Relaxed point defects in Cu2CdGeSeS3 (Pmn21)

Each is one defect in a periodic cell, named by the atoms that it adds and removes. Nearby atoms may have rearranged, and its site needn't be the most stable one. Unless it was free, the lattice is the bulk crystal's, which may come from another functional.

Cu in place of one Ge atom (Cd8Cu17Ge7S24Se8, charge -2, atomic moments summing to 0.9 μB), loosely relaxed in r2SCAN:
64
Lattice="7.7998 6.5887 -6.4008 7.7998 -6.5887 -6.4008 -7.7998 6.5887 -6.4008" pbc="T T T"
S 7.794 5.465 -16.61
Cd 4.057 7.766 -16.043
Cu 5.968 4.331 -15.947
Cu 9.628 4.336 -15.945
Se 7.801 1.342 -13.706
S 2.118 4.348 -13.702
S 5.69 4.319 -13.672
S 9.91 4.321 -13.673
S 2.113 10.921 -13.689
S 11.7 1.041 -13.452
S 3.925 7.628 -13.459
S 3.899 1.039 -13.449
Ge 3.912 5.456 -12.882
Cd 0.002 5.457 -12.768
Cd 7.799 5.642 -12.841
Cu 2.081 8.805 -12.772
Cu 5.748 2.22 -12.743
Cu 9.854 2.223 -12.742
Cu 2.08 2.255 -12.726
Cd 0 12.05 -12.659
Se 3.886 -1.344 -10.496
Se 11.713 -1.346 -10.497
S 6 2.24 -10.469
S 9.6 2.239 -10.469
S -1.737 2.316 -10.525
S 1.745 2.328 -10.519
Se 3.918 5.235 -10.51
S -1.801 8.812 -10.498
S 1.794 8.816 -10.5
S 7.798 -1.034 -10.27
S 7.8 5.55 -10.251
S 0.001 5.545 -10.221
Cu 0.009 1.07 -9.788
Ge 7.8 1.141 -9.678
Ge -0.003 7.723 -9.683
Cu 5.948 -2.196 -9.566
Cu 9.649 -2.194 -9.567
Cd 3.744 1.179 -9.638
Cu -1.846 4.343 -9.564
Cu 1.849 4.354 -9.562
Cu 5.968 4.353 -9.555
Cu 9.631 4.354 -9.556
Cd 3.911 7.688 -9.596
Se 0.004 1.403 -7.359
Se 7.802 -5.233 -7.279
S 5.684 -2.24 -7.301
Se 7.801 1.351 -7.303
S -2.132 4.292 -7.281
S 2.134 4.294 -7.28
S 5.687 4.332 -7.288
S 3.876 1.039 -7.055
Ge 3.89 -1.133 -6.48
Ge -3.897 5.444 -6.468
Ge 3.899 5.446 -6.468
Cu 5.721 2.215 -6.372
Cd 0.001 5.429 -6.442
Cu 5.725 -4.337 -6.331
Cu -1.982 2.182 -6.323
Cu 1.985 2.187 -6.322
Se 3.886 -1.361 -4.109
S -1.782 2.274 -4.05
S 1.783 2.274 -4.049
Ge 0.001 1.135 -3.235
Cd 3.884 1.094 -3.193

Cd in place of one S atom (Cd9Cu16Ge8S23Se8, charge +2), relaxed in r2SCAN:
64
Lattice="7.7998 6.5887 -6.4008 7.7998 -6.5887 -6.4008 -7.7998 6.5887 -6.4008" pbc="T T T"
S 7.797 5.51 -16.645
Cu 5.931 4.395 -15.935
Cu 9.664 4.398 -15.935
Se 7.797 1.439 -13.748
S 2.145 4.283 -13.694
S 5.688 4.344 -13.674
S 9.911 4.345 -13.675
S 2.123 10.925 -13.698
S 3.892 7.634 -13.452
S 3.935 1.044 -13.449
S 11.662 1.046 -13.447
Ge 3.902 5.459 -12.88
Cu 2.078 2.175 -12.816
Cu 5.756 2.246 -12.752
Cu 9.837 2.246 -12.752
Cd 7.799 5.523 -12.792
Cu 2.075 8.842 -12.747
S -1.767 2.193 -10.559
S 1.767 2.193 -10.56
Se 3.898 -1.363 -10.503
Se 11.699 -1.363 -10.502
S 6.005 2.314 -10.491
S 9.593 2.314 -10.491
Se 3.893 5.308 -10.496
S -1.774 8.92 -10.504
S 1.772 8.922 -10.504
S 7.796 -0.981 -10.248
Cd 0.006 5.064 -10.18
S 7.798 5.558 -10.248
Ge 0 1.081 -9.651
Ge 7.799 1.208 -9.689
Ge 0 7.754 -9.73
Cu 5.974 -2.199 -9.565
Cu 9.619 -2.193 -9.566
Cd 3.948 1.098 -9.601
Cd 11.651 1.099 -9.602
Cu 5.94 4.407 -9.557
Cu 9.656 4.409 -9.56
Cd -3.88 7.798 -9.594
Cd 3.878 7.801 -9.592
Cu -2.286 3.981 -9.4
Cu 2.292 3.977 -9.397
Se 7.8 -5.224 -7.326
S 5.654 -2.306 -7.293
Se 0 1.41 -7.312
Se 7.8 1.425 -7.31
S 5.677 4.338 -7.295
S -2.097 4.333 -7.232
S 2.1 4.33 -7.231
S 3.907 1.044 -7.05
Cd 7.799 -1.105 -6.764
Ge 3.897 -1.13 -6.479
Ge -3.918 5.467 -6.468
Ge 3.919 5.468 -6.467
Cu 5.723 -4.415 -6.414
Cd 7.801 5.487 -6.409
Cd 0.002 5.6 -6.391
Cu -2.071 2.203 -6.34
Cu 2.069 2.2 -6.335
Cu 5.725 2.252 -6.347
Se 3.907 -1.281 -4.095
S -1.777 2.288 -4.085
S 1.776 2.29 -4.082
Ge 0 1.147 -3.286

Cd in place of one S atom (Cd9Cu16Ge8S23Se8, charge -2), loosely relaxed in r2SCAN:
64
Lattice="7.7998 6.5887 -6.4008 7.7998 -6.5887 -6.4008 -7.7998 6.5887 -6.4008" pbc="T T T"
S 7.605 5.348 -16.489
Cu 9.642 4.386 -15.989
Cu 5.779 4.143 -15.939
S 2.119 4.502 -13.812
Se 7.883 1.342 -13.725
S 5.638 4.306 -13.684
S 9.942 4.298 -13.715
S 2.081 10.961 -13.665
S 4.132 1.011 -13.634
Cu 2.395 2.323 -13.561
S 3.816 7.649 -13.462
S 11.805 1.03 -13.429
Ge 3.917 5.5 -12.856
Cu 9.945 2.202 -12.769
Cd 7.809 5.42 -12.801
Cu 1.99 8.854 -12.764
Cu 5.847 2.242 -12.735
Cd 0.005 12.123 -12.6
Cd 1.655 2.337 -11.034
Se 11.627 -1.467 -10.537
Se 3.712 -0.96 -10.471
S 9.596 2.22 -10.502
S 6.067 2.269 -10.503
Se 4.083 5.406 -10.488
S -1.801 8.683 -10.536
S 1.752 8.87 -10.505
S 7.661 -1.039 -10.251
S -1.984 2.213 -10.308
S 7.898 5.446 -10.334
S 0.181 5.411 -10.229
Cu 9.48 -2.25 -9.69
Ge 7.801 1.133 -9.699
Ge 0.029 7.659 -9.692
Cu 5.687 -2.089 -9.589
Ge -0.083 1.031 -9.602
Cd 11.598 0.972 -9.579
Cu -1.742 4.366 -9.569
Cd 3.93 7.889 -9.589
Cd 3.745 1.782 -9.484
Cu 9.694 4.33 -9.534
Cu 2.183 4.352 -9.508
Cu 6.081 4.355 -9.549
S 5.666 -2.276 -7.308
Se 7.764 1.338 -7.322
S 2.118 4.297 -7.262
S 5.74 4.34 -7.286
S -2.156 4.398 -7.303
Se -0.163 1.296 -7.199
S 3.802 1.047 -6.996
Se 8.034 -5.082 -6.73
Ge 3.892 -1.15 -6.481
Ge 3.93 5.429 -6.485
Cd 7.755 -1.138 -6.39
Cu 5.69 2.21 -6.419
Cu -2.215 2.311 -6.44
Ge -3.932 5.5 -6.444
Cd -0.024 5.456 -6.394
Cu 1.895 2.193 -6.305
Cu 5.776 -4.297 -6.186
S -1.963 2.498 -4.22
Se 3.954 -1.428 -4.125
S 1.611 2.207 -4.038
Cd 3.74 1.07 -3.385
Ge -0.305 1.082 -3.066

Cd in place of one S atom (Cd9Cu16Ge8S23Se8, charge -4), loosely relaxed in r2SCAN:
64
Lattice="7.7998 6.5887 -6.4008 7.7998 -6.5887 -6.4008 -7.7998 6.5887 -6.4008" pbc="T T T"
S 7.641 5.403 -16.46
Cu 9.691 4.435 -15.959
Cu 5.765 4.319 -15.876
S 2.185 4.48 -13.848
Se 7.873 1.459 -13.749
S 9.997 4.296 -13.695
S 2.107 10.972 -13.671
S 4.171 0.987 -13.647
S 5.661 4.318 -13.641
S 11.767 1.04 -13.475
Cu 2.47 2.319 -13.448
S 3.801 7.672 -13.427
Cd 7.853 5.41 -12.829
Ge 3.935 5.512 -12.837
Cu 5.867 2.244 -12.683
Cu 9.926 2.2 -12.734
Cd 0.028 5.396 -12.708
Cu 1.971 8.889 -12.717
Cd 0.035 12.139 -12.577
Cd 1.534 2.423 -11.003
Se 11.581 -1.41 -10.542
Se 3.82 -1.037 -10.483
S 9.549 2.281 -10.472
Se 4.142 5.459 -10.472
S -2.025 8.942 -10.546
S 1.626 8.964 -10.494
S 6.02 2.281 -10.444
S 0.358 4.658 -10.366
S 7.948 5.467 -10.36
S 7.685 -1 -10.304
S -2.123 2.074 -10.343
Ge -0.208 7.522 -9.844
Cu 9.46 -2.25 -9.711
Ge 7.766 1.157 -9.665
Cu 5.793 -2.121 -9.566
Ge -0.143 1.075 -9.622
Cd 3.648 1.647 -9.61
Cu -1.723 4.203 -9.594
Cu 6.139 4.383 -9.563
Cd 3.74 7.969 -9.642
Cd 11.451 0.959 -9.522
Cu 9.758 4.393 -9.531
Cu 2.441 4.207 -9.426
S 5.699 -2.284 -7.294
Se 7.744 1.305 -7.275
S -2.1 4.4 -7.332
S 5.771 4.405 -7.302
Se -0.157 1.297 -7.208
S 2.149 4.283 -7.226
S 3.828 1.036 -7.051
Se 8.061 -5.079 -6.745
Ge 3.939 -1.13 -6.465
Ge -3.881 5.484 -6.453
Ge 3.937 5.455 -6.485
Cd 0.016 5.611 -6.489
Cu -2.2 2.328 -6.44
Cu 5.666 2.289 -6.411
Cu 1.94 2.157 -6.293
Cu 5.758 -4.35 -6.219
S -2.016 2.467 -4.208
Se 4.036 -1.383 -4.101
S 1.52 2.205 -4.039
Cd 3.707 1.154 -3.406
Ge -0.385 1.06 -3.055

Cd in place of one S atom (Cd9Cu16Ge8S23Se8, charge +1, atomic moments summing to 0.7 μB), loosely relaxed in r2SCAN:
64
Lattice="7.7998 6.5887 -6.4008 7.7998 -6.5887 -6.4008 -7.7998 6.5887 -6.4008" pbc="T T T"
S 7.797 5.523 -16.642
Cu 5.94 4.404 -15.925
Cu 9.655 4.407 -15.925
S 2.177 4.284 -13.751
Se 7.799 1.487 -13.684
S 5.691 4.349 -13.666
S 9.908 4.351 -13.666
S 2.121 10.925 -13.692
S 3.926 1.048 -13.456
S 11.672 1.048 -13.455
S 3.884 7.64 -13.442
Ge 3.898 5.458 -12.89
Cu 2.072 2.202 -12.817
Cd 7.8 5.516 -12.792
Cu 5.735 2.255 -12.728
Cu 9.863 2.257 -12.728
Cu 2.058 8.843 -12.73
S -1.792 2.169 -10.555
S 1.791 2.167 -10.555
Se 3.897 -1.364 -10.518
Se 11.7 -1.363 -10.517
S 6.008 2.316 -10.47
S 9.59 2.317 -10.469
Se 3.895 5.313 -10.502
S -1.759 8.927 -10.481
S 1.759 8.929 -10.48
S 7.797 -0.983 -10.27
Cd 0.003 5.048 -10.3
S 7.797 5.558 -10.246
Ge -0.001 1.092 -9.658
Ge 7.799 1.198 -9.67
Ge 0 7.7 -9.674
Cu 5.975 -2.203 -9.607
Cu 9.62 -2.196 -9.605
Cd 3.959 1.083 -9.587
Cd 11.64 1.085 -9.587
Cu 9.657 4.417 -9.551
Cd -3.854 7.811 -9.603
Cd 3.853 7.813 -9.601
Cu 5.938 4.414 -9.548
Cu -2.288 3.983 -9.412
Cu 2.291 3.98 -9.412
S 5.622 -2.305 -7.351
Se 7.8 -5.221 -7.324
Se 0 1.405 -7.315
Se 7.8 1.371 -7.293
S 5.68 4.336 -7.289
S -2.092 4.337 -7.244
S 2.093 4.335 -7.244
S 3.915 1.051 -7.042
Cd 7.799 -1.181 -6.653
Ge 3.902 -1.131 -6.49
Ge -3.914 5.472 -6.476
Ge 3.914 5.472 -6.476
Cu 5.727 -4.387 -6.416
Cd 7.801 5.488 -6.401
Cd 0.001 5.636 -6.419
Cu -2.069 2.207 -6.347
Cu 2.068 2.205 -6.343
Cu 5.741 2.253 -6.33
Se 3.904 -1.277 -4.102
S -1.779 2.273 -4.094
S 1.778 2.277 -4.091
Ge 0 1.146 -3.286

Cd in place of one Se atom (Cd9Cu16Ge8S24Se7, charge -2), loosely relaxed in r2SCAN:
64
Lattice="7.7998 6.5887 -6.4008 7.7998 -6.5887 -6.4008 -7.7998 6.5887 -6.4008" pbc="T T T"
S 7.801 5.495 -16.718
Cu 5.97 4.379 -15.9
Cu 9.622 4.352 -15.942
Se 7.884 1.332 -13.711
S 2.111 4.324 -13.689
S 9.825 4.424 -13.668
S 2.081 10.907 -13.681
S 5.702 4.3 -13.638
S 4.04 0.97 -13.501
S 3.855 7.576 -13.518
S 11.851 1.26 -13.4
Cu 2.209 2.161 -12.938
Cu 9.93 2.303 -12.785
Ge 3.896 5.408 -12.849
Cd 0.024 5.522 -12.803
Cu 2.081 8.804 -12.762
Cu 5.832 2.199 -12.747
Cd 7.665 5.775 -12.731
S 1.855 2.19 -10.726
S -1.75 2.274 -10.552
Se 3.894 -1.384 -10.508
Se 11.751 -1.389 -10.549
S 6.029 2.271 -10.484
S 9.609 2.276 -10.495
Se 3.848 5.24 -10.464
S 1.804 8.829 -10.49
S -1.756 8.873 -10.486
S 7.824 -0.996 -10.254
S -0.021 5.542 -10.265
S 7.797 5.501 -10.164
Ge 0.081 1.122 -9.66
Cd 3.868 1.131 -9.672
Cd 11.777 1.053 -9.732
Ge 7.825 1.181 -9.669
Cu 1.769 4.197 -9.666
Ge 0.012 7.715 -9.689
Cu 5.983 -2.149 -9.571
Cu 9.703 -2.115 -9.557
Cd -3.845 7.683 -9.638
Cu -1.826 4.31 -9.542
Cu 5.913 4.362 -9.528
Cu 9.677 4.366 -9.546
Cd 3.891 7.705 -9.47
S 1.432 3.742 -7.452
Se 7.88 -5.234 -7.315
S 5.707 -2.169 -7.319
Se 7.785 1.407 -7.298
S -2.16 4.203 -7.272
S 5.644 4.369 -7.287
S 3.936 1.02 -7.098
Cd -0.015 1.697 -7.122
Ge 3.627 5.508 -6.649
Ge 3.873 -1.161 -6.493
Ge -3.921 5.392 -6.482
Cu 5.912 -4.238 -6.385
Cu 5.681 2.299 -6.365
Cd -0.045 5.454 -6.41
Cd 7.71 5.46 -6.413
Cu -2.381 2.207 -6.129
Cu 2.404 2.235 -6.095
Se 3.914 -1.367 -4.12
S -1.788 2.291 -3.975
S 1.819 2.303 -3.952
Ge 0.014 1.093 -3.256

Cd in place of one Se atom (Cd9Cu16Ge8S24Se7, charge -4), loosely relaxed in r2SCAN:
64
Lattice="7.7998 6.5887 -6.4008 7.7998 -6.5887 -6.4008 -7.7998 6.5887 -6.4008" pbc="T T T"
S 7.809 5.505 -16.782
Cu 9.603 4.362 -15.969
Cu 6.022 4.376 -15.902
Se 7.886 1.314 -13.714
S 2.099 4.329 -13.67
S 9.861 4.396 -13.692
S 5.688 4.292 -13.637
S 3.85 7.561 -13.567
S 2.06 10.924 -13.633
S 3.98 1.018 -13.442
S 11.854 1.2 -13.346
Cu 2.059 2.148 -12.943
Cu 5.835 2.189 -12.756
Cu 9.936 2.282 -12.794
Ge 3.882 5.408 -12.82
Cu 2.131 8.805 -12.753
Cd 7.725 5.545 -12.562
S 1.819 2.195 -10.71
S -1.664 2.333 -10.555
Se 3.869 -1.316 -10.489
Se 11.837 -1.256 -10.461
S 6.026 2.191 -10.492
S 9.635 2.216 -10.504
S 1.854 8.829 -10.477
S -1.728 8.879 -10.474
Se 3.815 5.205 -10.415
S -0.028 5.562 -10.293
S 7.85 -1.044 -10.211
S 7.745 5.179 -10.068
Cd 11.862 1.179 -9.751
Ge 7.844 1.15 -9.665
Cd 3.842 1.166 -9.693
Cu 1.721 4.202 -9.66
Ge 0.047 7.733 -9.71
Cu 5.965 -2.128 -9.563
Ge 0.085 1.099 -9.577
Cu -1.838 4.368 -9.556
Cd -3.768 7.67 -9.565
Cu 9.781 -2.054 -9.531
Cu 9.716 4.293 -9.489
Cu 5.793 4.255 -9.446
Cd 3.917 7.683 -9.416
Se 7.86 -5.199 -7.604
S 1.263 3.65 -7.503
S 5.701 -2.212 -7.308
Se 7.802 1.417 -7.292
S -2.193 4.31 -7.302
S 5.609 4.361 -7.212
S 3.958 1.017 -7.136
Cd -0.07 1.535 -6.907
Ge 3.891 -1.152 -6.491
Ge -3.954 5.441 -6.456
Ge 3.603 5.472 -6.529
Cd 7.668 5.662 -6.504
Cu 5.985 -4.318 -6.403
Cd 7.804 -1.072 -6.433
Cd -0.011 5.442 -6.365
Cu 5.678 2.28 -6.334
Cu -2.571 2.38 -6.183
Cu 2.529 2.401 -6.168
Se 3.89 -1.376 -4.111
S -2.061 2.399 -4.048
S 2.197 2.457 -3.992
Ge 0.07 1.064 -3.812

Cd in place of one Se atom (Cd9Cu16Ge8S24Se7, charge -3, atomic moments summing to 0.7 μB), loosely relaxed in r2SCAN:
64
Lattice="7.7998 6.5887 -6.4008 7.7998 -6.5887 -6.4008 -7.7998 6.5887 -6.4008" pbc="T T T"
S 7.812 5.512 -16.743
Cu 9.618 4.36 -15.961
Cu 6.015 4.39 -15.879
Se 7.877 1.327 -13.716
S 2.115 4.331 -13.677
S 9.858 4.402 -13.684
S 5.709 4.305 -13.622
S 2.071 10.916 -13.648
S 3.985 1.01 -13.471
S 3.87 7.567 -13.542
S 11.846 1.217 -13.378
Cu 2.099 2.157 -12.934
Cu 5.819 2.192 -12.755
Cu 9.927 2.282 -12.794
Ge 3.899 5.409 -12.829
Cu 2.121 8.8 -12.757
Cd 7.739 5.641 -12.612
S 1.814 2.186 -10.709
S -1.718 2.304 -10.561
Se 3.883 -1.349 -10.51
Se 11.813 -1.327 -10.507
S 6.017 2.219 -10.491
S 9.625 2.231 -10.508
S 1.826 8.83 -10.485
S -1.735 8.889 -10.474
Se 3.824 5.227 -10.44
S -0.022 5.56 -10.29
S 7.843 -1.016 -10.228
S 7.763 5.268 -10.093
Cd 3.839 1.144 -9.684
Cd 11.818 1.106 -9.739
Ge 7.831 1.167 -9.669
Cu 1.734 4.195 -9.667
Ge 0.029 7.726 -9.7
Cu 5.974 -2.131 -9.562
Ge 0.059 1.121 -9.591
Cu -1.831 4.344 -9.573
Cd -3.808 7.693 -9.608
Cu 9.76 -2.072 -9.542
Cu 5.825 4.283 -9.476
Cu 9.707 4.301 -9.509
Cd 3.911 7.708 -9.451
Se 7.858 -5.215 -7.501
S 1.324 3.69 -7.486
S 5.703 -2.192 -7.31
Se 7.805 1.413 -7.298
S -2.181 4.279 -7.309
S 5.635 4.359 -7.236
S 3.954 1.02 -7.121
Cd -0.033 1.59 -6.964
Ge 3.62 5.473 -6.592
Ge 3.886 -1.152 -6.491
Ge -3.939 5.429 -6.479
Cd 7.692 5.585 -6.455
Cu 5.939 -4.295 -6.402
Cd 7.816 -1.07 -6.43
Cd -0.03 5.452 -6.383
Cu 5.69 2.283 -6.34
Cu -2.493 2.34 -6.166
Cu 2.486 2.339 -6.139
Se 3.898 -1.364 -4.117
S -1.929 2.362 -4.025
S 2.014 2.401 -3.976
Ge 0.043 1.049 -3.558

Cd in place of one Ge atom (Cd9Cu16Ge7S24Se8, charge -2), relaxed in r2SCAN:
64
Lattice="7.7998 6.5887 -6.4008 7.7998 -6.5887 -6.4008 -7.7998 6.5887 -6.4008" pbc="T T T"
S 7.8 5.268 -16.675
Cd 3.947 7.731 -16.019
Cu 5.912 4.276 -15.949
Cu 9.688 4.277 -15.948
Se 7.802 1.357 -13.732
S 5.682 4.309 -13.688
S 9.92 4.309 -13.689
S 2.115 4.371 -13.707
S 2.13 10.901 -13.696
S 3.918 1.03 -13.459
S 11.684 1.03 -13.459
S 3.928 7.637 -13.453
Ge 3.915 5.463 -12.883
Cu 5.752 2.217 -12.751
Cu 9.852 2.219 -12.75
Cu 2.101 2.266 -12.802
Cd 0.001 5.467 -12.754
Cd 7.8 5.53 -12.81
Cu 2.071 8.792 -12.776
Cd 0.001 12.033 -12.728
S -1.957 2.375 -10.567
S 1.956 2.374 -10.568
Se 3.897 -1.36 -10.508
Se 11.703 -1.36 -10.509
S 6.022 2.262 -10.488
S 9.577 2.262 -10.488
Se 3.948 5.266 -10.522
S -1.805 8.77 -10.513
S 1.805 8.769 -10.513
S 7.799 -1.009 -10.286
S 0 5.503 -10.206
S 7.8 5.554 -10.218
Cd -0.001 1.087 -9.705
Ge 7.8 1.156 -9.69
Ge 0 7.695 -9.7
Cu 5.968 -2.147 -9.552
Cu 9.631 -2.146 -9.556
Cd 3.852 1.143 -9.619
Cu 5.965 4.354 -9.551
Cu 9.634 4.355 -9.552
Cd 3.925 7.701 -9.592
Cu -1.884 4.382 -9.546
Cu 1.883 4.382 -9.549
Se 7.802 -5.239 -7.271
S 5.686 -2.217 -7.303
Se 7.802 1.354 -7.321
S -2.125 4.3 -7.278
S 2.126 4.303 -7.281
S 5.671 4.312 -7.294
S 3.874 1.049 -7.053
Se 0.001 1.383 -7.138
Ge 3.886 -1.125 -6.482
Ge -3.895 5.443 -6.473
Ge 3.897 5.443 -6.473
Cu 5.705 -4.326 -6.402
Cu 5.732 2.201 -6.377
Cd 0 5.454 -6.448
Cu -2.047 2.227 -6.277
Cu 2.05 2.232 -6.281
Se 3.853 -1.322 -4.121
S -1.788 2.317 -4.007
S 1.787 2.317 -4.009
Cd 3.874 1.114 -3.192
Ge 0 1.151 -3.239

Cd in place of one Ge atom (Cd9Cu16Ge7S24Se8, charge -1, atomic moments summing to 0.9 μB), relaxed in r2SCAN:
64
Lattice="7.7998 6.5887 -6.4008 7.7998 -6.5887 -6.4008 -7.7998 6.5887 -6.4008" pbc="T T T"
S 7.8 5.274 -16.678
Cu 5.919 4.278 -15.952
Cu 9.681 4.278 -15.951
Cd 3.94 7.737 -16.03
Se 7.801 1.36 -13.728
S 5.682 4.306 -13.686
S 9.919 4.306 -13.686
S 2.115 4.37 -13.704
S 2.131 10.896 -13.692
S 3.911 1.028 -13.454
S 11.69 1.029 -13.454
S 3.939 7.632 -13.461
Ge 3.916 5.458 -12.881
Cu 5.751 2.209 -12.755
Cu 9.852 2.21 -12.754
Cu 2.089 2.259 -12.797
Cd 0.002 5.471 -12.755
Cd 7.8 5.524 -12.808
Cu 2.085 8.778 -12.783
Cd 0.001 12.03 -12.739
S -1.949 2.378 -10.565
S 1.949 2.377 -10.565
Se 3.89 -1.358 -10.504
Se 11.71 -1.359 -10.504
S 6.025 2.266 -10.489
S 9.575 2.266 -10.488
Se 3.952 5.264 -10.518
S -1.804 8.77 -10.515
S 1.804 8.771 -10.515
S 7.799 -1.009 -10.282
S 0.001 5.509 -10.205
S 7.8 5.557 -10.215
Cd 0 1.088 -9.691
Ge 7.8 1.157 -9.685
Ge 0 7.698 -9.697
Cu 5.965 -2.143 -9.556
Cu 9.634 -2.142 -9.558
Cd 3.86 1.149 -9.628
Cu -1.889 4.388 -9.564
Cu 1.889 4.388 -9.564
Cu 5.969 4.356 -9.551
Cu 9.63 4.357 -9.552
Cd 3.924 7.7 -9.59
Se 7.8 -5.233 -7.271
S 5.686 -2.218 -7.302
Se 7.801 1.359 -7.315
S -2.125 4.306 -7.284
S 2.127 4.307 -7.284
S 5.671 4.307 -7.29
S 3.862 1.044 -7.06
Se 0.001 1.387 -7.123
Ge 3.886 -1.129 -6.48
Ge -3.897 5.441 -6.472
Ge 3.899 5.441 -6.472
Cu 5.713 -4.33 -6.396
Cu 5.718 2.188 -6.383
Cd 0.001 5.458 -6.446
Cu -2.055 2.23 -6.28
Cu 2.057 2.233 -6.281
Se 3.849 -1.326 -4.117
S -1.787 2.319 -4.006
S 1.788 2.318 -4.006
Cd 3.876 1.11 -3.189
Ge 0 1.153 -3.241

Ge in place of one S atom (Cd8Cu16Ge9S23Se8, charge -2), loosely relaxed in r2SCAN:
64
Lattice="7.7998 6.5887 -6.4008 7.7998 -6.5887 -6.4008 -7.7998 6.5887 -6.4008" pbc="T T T"
S 7.715 5.513 -16.577
Cu 9.631 4.416 -15.967
Cd 3.864 7.686 -15.961
Cu 5.887 4.343 -15.896
S 2.169 4.353 -13.78
Se 7.837 1.387 -13.701
S 9.958 4.313 -13.702
S 2.109 10.915 -13.676
S 5.685 4.298 -13.643
S 4.02 0.993 -13.544
S 11.745 1.038 -13.46
S 3.887 7.636 -13.417
Cu 2.225 2.209 -12.946
Ge 3.911 5.455 -12.862
Cd 7.831 5.485 -12.833
Cu 5.785 2.198 -12.693
Cu 9.912 2.222 -12.744
Cd 0.069 5.39 -12.745
Cu 2.022 8.81 -12.746
Cd 0.011 12.099 -12.695
Ge 1.795 2.527 -10.689
Se 3.918 -1.382 -10.51
Se 11.676 -1.357 -10.496
S 9.573 2.253 -10.483
Se 3.943 5.299 -10.491
S -1.879 8.888 -10.507
S 1.722 8.885 -10.487
S -1.884 2.217 -10.43
S 6.001 2.22 -10.439
S 7.776 -1.041 -10.275
S 7.808 5.508 -10.281
S 0.016 5.586 -10.204
Ge 0.093 1.2 -9.754
Ge 7.785 1.133 -9.672
Ge -0.085 7.775 -9.683
Cu 9.603 -2.233 -9.636
Cd 3.655 1.185 -9.647
Cu -1.813 4.337 -9.561
Cu 5.972 4.338 -9.563
Cd 3.845 7.763 -9.61
Cu 5.962 -2.235 -9.529
Cu 9.636 4.361 -9.535
Cu 1.856 4.503 -9.481
Se 7.907 -5.204 -7.256
S 5.725 -2.294 -7.269
Se -0.04 1.326 -7.319
Se 7.79 1.302 -7.291
S -2.103 4.308 -7.291
S 2.138 4.298 -7.268
S 5.714 4.353 -7.29
S 3.913 1.008 -7.028
Ge 3.936 -1.151 -6.471
Ge -3.882 5.434 -6.466
Ge 3.911 5.448 -6.462
Cu -2.052 2.219 -6.359
Cu 2.017 2.152 -6.369
Cu 5.738 2.244 -6.384
Cd 0.014 5.48 -6.438
Cu 5.801 -4.403 -6.304
Se 3.911 -1.415 -4.11
S 1.724 2.23 -4.093
S -1.817 2.273 -4.093
Cd 3.836 1.065 -3.284
Ge -0.071 1.095 -3.237

Ge in place of one S atom (Cd8Cu16Ge9S23Se8, charge -1, atomic moments summing to 0.6 μB), loosely relaxed in r2SCAN:
64
Lattice="7.7998 6.5887 -6.4008 7.7998 -6.5887 -6.4008 -7.7998 6.5887 -6.4008" pbc="T T T"
S 7.759 5.527 -16.595
Cu 9.644 4.386 -15.959
Cd 3.878 7.665 -15.968
Cu 5.92 4.365 -15.929
S 2.144 4.418 -13.816
Se 7.821 1.369 -13.698
S 5.685 4.299 -13.665
S 9.94 4.311 -13.685
S 2.104 10.912 -13.671
S 3.944 1.031 -13.486
S 11.724 1.025 -13.449
S 3.896 7.637 -13.42
Cu 2.117 2.299 -13.011
Ge 3.914 5.457 -12.885
Cd 0.024 5.42 -12.786
Cd 7.82 5.486 -12.825
Cu 5.769 2.202 -12.71
Cu 9.892 2.216 -12.745
Cu 2.033 8.807 -12.748
Cd 0.002 12.073 -12.716
Ge 1.873 2.469 -10.686
Se 3.908 -1.365 -10.493
Se 11.683 -1.385 -10.523
S 6.025 2.226 -10.455
S 9.591 2.246 -10.478
Se 3.955 5.261 -10.51
S -1.814 8.865 -10.483
S 1.755 8.861 -10.484
S -1.863 2.216 -10.435
S 7.761 -1.04 -10.273
S 7.804 5.517 -10.262
S -0.017 5.567 -10.235
Cu 9.595 -2.224 -9.671
Ge 7.801 1.134 -9.676
Ge 0.083 1.198 -9.721
Ge -0.033 7.755 -9.666
Cd 3.741 1.187 -9.571
Cu 5.982 4.328 -9.551
Cd 3.871 7.726 -9.597
Cu 5.945 -2.232 -9.532
Cu -1.826 4.325 -9.547
Cu 9.638 4.35 -9.535
Cu 1.881 4.583 -9.509
Se 7.83 -5.234 -7.309
S 5.697 -2.3 -7.267
Se -0.052 1.344 -7.303
Se 7.801 1.319 -7.299
S -2.127 4.323 -7.278
S 2.123 4.304 -7.281
S 5.704 4.317 -7.285
S 3.917 1.007 -6.99
Ge 3.921 -1.159 -6.451
Ge -3.907 5.448 -6.451
Ge 3.916 5.435 -6.48
Cu 2.017 2.169 -6.386
Cu 5.756 2.218 -6.354
Cd -0.007 5.472 -6.422
Cu 5.771 -4.395 -6.302
Cu -2.065 2.236 -6.34
Se 3.905 -1.403 -4.088
S 1.752 2.233 -4.101
S -1.806 2.266 -4.076
Ge -0.037 1.106 -3.276
Cd 3.874 1.078 -3.24
